Relaxed crystal structures

BiS2 (C2/m), relaxed in optB86b-vdW:
{"group": "C2/m", "cell": {"a": 15.903, "b": 4.02, "c": 11.339, "beta": 127.83}, "sites": [["Bi", "4i", 0.1023, 0, 0.3771], ["Bi", "4i", 0.206, 0, 0.1104], ["S", "4i", 0.154, 0, 0.838], ["S", "4i", 0.2857, 0, 0.6521], ["S", "4i", 0.423, 0, 0.4671], ["S", "4i", 0.4638, 0, 0.0524]]}

SbS (C2/m), relaxed in optB86b-vdW:
{"group": "C2/m", "cell": {"a": 13.832, "b": 3.835, "c": 4.036, "beta": 102.01}, "sites": [["Sb", "4i", 0.1088, 0, 0.1233], ["S", "4i", 0.6368, 0, 0.7318]]}

Sb2Se (P-3m1), relaxed in optB86b-vdW:
{"group": "P-3m1", "cell": {"a": 4.208, "c": 16.939}, "sites": [["Sb", "2c", 0, 0, 0.333], ["Sb", "2d", "1/3", "2/3", 0.1051], ["Sb", "2d", "1/3", "2/3", 0.427], ["Se", "1a", 0, 0, 0], ["Se", "2d", "1/3", "2/3", 0.8063]]}
